Relaxed crystal structures

BaNb3Te3 (P63/m), relaxed in r2SCAN+rVV10:
{"group": "P6_3/m", "cell": {"a": 9.664, "c": 4.78}, "sites": [["Ba", "2c", "1/3", "2/3", 0.25], ["Nb", "6h", 0.1457, 0.1817, 0.25], ["Te", "6h", 0.382, 0.0747, 0.25]]}

BaNb3Te3 (P21/m), relaxed in r2SCAN+rVV10:
{"group": "P2_1/m", "cell": {"a": 9.582, "b": 4.794, "c": 9.683, "beta": 119.38}, "sites": [["Ba", "2e", 0.1666, 0.25, 0.323], ["Nb", "2e", 0.3788, 0.25, 0.0293], ["Nb", "2e", 0.4587, 0.25, 0.8009], ["Nb", "2e", 0.6966, 0.25, 0.1608], ["Te", "2e", 0.1172, 0.25, 0.6906], ["Te", "2e", 0.5755, 0.25, 0.3841], ["Te", "2e", 0.8043, 0.25, 0.9292]]}

Y3Nb2CTe3 (P4/mmm), relaxed in r2SCAN+rVV10:
{"group": "P4/mmm", "cell": {"a": 4.402, "c": 10.681}, "sites": [["C", "1a", 0, 0, 0], ["Nb", "2f", 0, 0.5, 0], ["Y", "2g", 0, 0, 0.2222], ["Te", "2h", 0.5, 0.5, 0.1896], ["Te", "1b", 0, 0, 0.5], ["Y", "1d", 0.5, 0.5, 0.5]]}

Y3Nb6C4Te3 (P4/mmm), no spin, relaxed in r2SCAN+rVV10:
{"group": "P4/mmm", "cell": {"a": 4.434, "c": 15.327}, "sites": [["Nb", "1a", 0, 0, 0], ["Nb", "1c", 0.5, 0.5, 0], ["C", "2f", 0, 0.5, 0], ["Nb", "4i", 0, 0.5, 0.1348], ["C", "2g", 0, 0, 0.1508], ["Y", "2g", 0, 0, 0.3043], ["Te", "2h", 0.5, 0.5, 0.2897], ["Te", "1b", 0, 0, 0.5], ["Y", "1d", 0.5, 0.5, 0.5]]}

SrZr2NbTe2 (P4/mmm), relaxed in r2SCAN+rVV10:
{"group": "P4/mmm", "cell": {"a": 3.768, "c": 10.268}, "sites": [["Nb", "1a", 0, 0, 0], ["Zr", "2h", 0.5, 0.5, 0.146], ["Te", "2g", 0, 0, 0.2919], ["Sr", "1d", 0.5, 0.5, 0.5]]}

Zr2NbTe2 (I4/mmm), no spin, relaxed in r2SCAN+rVV10:
{"group": "I4/mmm", "cell": {"a": 3.695, "c": 18.015}, "sites": [["Nb", "2a", 0, 0, 0], ["Zr", "4e", 0, 0, 0.4095], ["Te", "4e", 0, 0, 0.1653]]}

Sr5Sc2Nb3Te5 (I4/mmm), relaxed in PBEsol:
{"group": "I4/mmm", "cell": {"a": 4.639, "c": 84.25}, "sites": [["Nb", "4c", 0, 0.5, 0], ["Nb", "4e", 0, 0, 0.0188], ["Nb", "4e", 0, 0, 0.4822], ["Sc", "8g", 0, 0.5, 0.0402], ["Sr", "4e", 0, 0, 0.0753], ["Te", "4e", 0, 0, 0.113], ["Sr", "4e", 0, 0, 0.1524], ["Te", "4e", 0, 0, 0.1912], ["Sr", "4e", 0, 0, 0.2305], ["Te", "4e", 0, 0, 0.2697], ["Sr", "4e", 0, 0, 0.3088], ["Te", "4e", 0, 0, 0.3484], ["Sr", "4e", 0, 0, 0.3873], ["Te", "4e", 0, 0, 0.4319]]}

Ba5Sc2Nb3Te5 (I4/mmm), relaxed in PBEsol:
{"group": "I4/mmm", "cell": {"a": 4.791, "c": 87.795}, "sites": [["Nb", "4c", 0, 0.5, 0], ["Nb", "4e", 0, 0, 0.0173], ["Nb", "4e", 0, 0, 0.4834], ["Sc", "8g", 0, 0.5, 0.0372], ["Ba", "4e", 0, 0, 0.0726], ["Te", "4e", 0, 0, 0.1109], ["Ba", "4e", 0, 0, 0.1512], ["Te", "4e", 0, 0, 0.1904], ["Ba", "4e", 0, 0, 0.2302], ["Te", "4e", 0, 0, 0.2699], ["Ba", "4e", 0, 0, 0.3094], ["Te", "4e", 0, 0, 0.3495], ["Ba", "4e", 0, 0, 0.3881], ["Te", "4e", 0, 0, 0.4377]]}

Ac5Sc2Nb3Te5 (I4/mmm), relaxed in r2SCAN+rVV10:
{"group": "I4/mmm", "cell": {"a": 4.684, "c": 85.487}, "sites": [["Nb", "4c", 0, 0.5, 0], ["Nb", "4e", 0, 0, 0.0183], ["Nb", "4e", 0, 0, 0.4824], ["Sc", "8g", 0, 0.5, 0.04], ["Ac", "4e", 0, 0, 0.0763], ["Te", "4e", 0, 0, 0.1151], ["Ac", "4e", 0, 0, 0.1535], ["Te", "4e", 0, 0, 0.1919], ["Ac", "4e", 0, 0, 0.2303], ["Te", "4e", 0, 0, 0.2697], ["Ac", "4e", 0, 0, 0.3092], ["Te", "4e", 0, 0, 0.3497], ["Ac", "4e", 0, 0, 0.3911], ["Te", "4e", 0, 0, 0.4336]]}

AcNb2Te (P4/mmm), no spin, relaxed in r2SCAN+rVV10:
{"group": "P4/mmm", "cell": {"a": 4.691, "c": 14.752}, "sites": [["Nb", "1a", 0, 0, 0], ["Nb", "1c", 0.5, 0.5, 0], ["Nb", "4i", 0, 0.5, 0.1016], ["Ac", "2g", 0, 0, 0.2775], ["Te", "2h", 0.5, 0.5, 0.231], ["Te", "1b", 0, 0, 0.5], ["Ac", "1d", 0.5, 0.5, 0.5]]}

Sr5ZrNb3Te6 (I4/mmm), relaxed in PBEsol:
{"group": "I4/mmm", "cell": {"a": 4.615, "c": 85.87}, "sites": [["Nb", "2a", 0, 0, 0], ["Nb", "2b", 0, 0, 0.5], ["Nb", "8g", 0, 0.5, 0.0184], ["Zr", "4e", 0, 0, 0.0403], ["Te", "4e", 0, 0, 0.0759], ["Sr", "4e", 0, 0, 0.115], ["Te", "4e", 0, 0, 0.1535], ["Sr", "4e", 0, 0, 0.1922], ["Te", "4e", 0, 0, 0.2307], ["Sr", "4e", 0, 0, 0.2693], ["Te", "4e", 0, 0, 0.3078], ["Sr", "4e", 0, 0, 0.3463], ["Te", "4e", 0, 0, 0.3848], ["Sr", "4e", 0, 0, 0.4229], ["Te", "4e", 0, 0, 0.4607]]}

BaSc4Nb2Te4 (P4/mmm), relaxed in r2SCAN+rVV10:
{"group": "P4/mmm", "cell": {"a": 5.355, "c": 10.526}, "sites": [["Nb", "2f", 0, 0.5, 0], ["Sc", "2g", 0, 0, 0.1435], ["Sc", "2h", 0.5, 0.5, 0.1498], ["Te", "4i", 0, 0.5, 0.2767], ["Ba", "1b", 0, 0, 0.5]]}
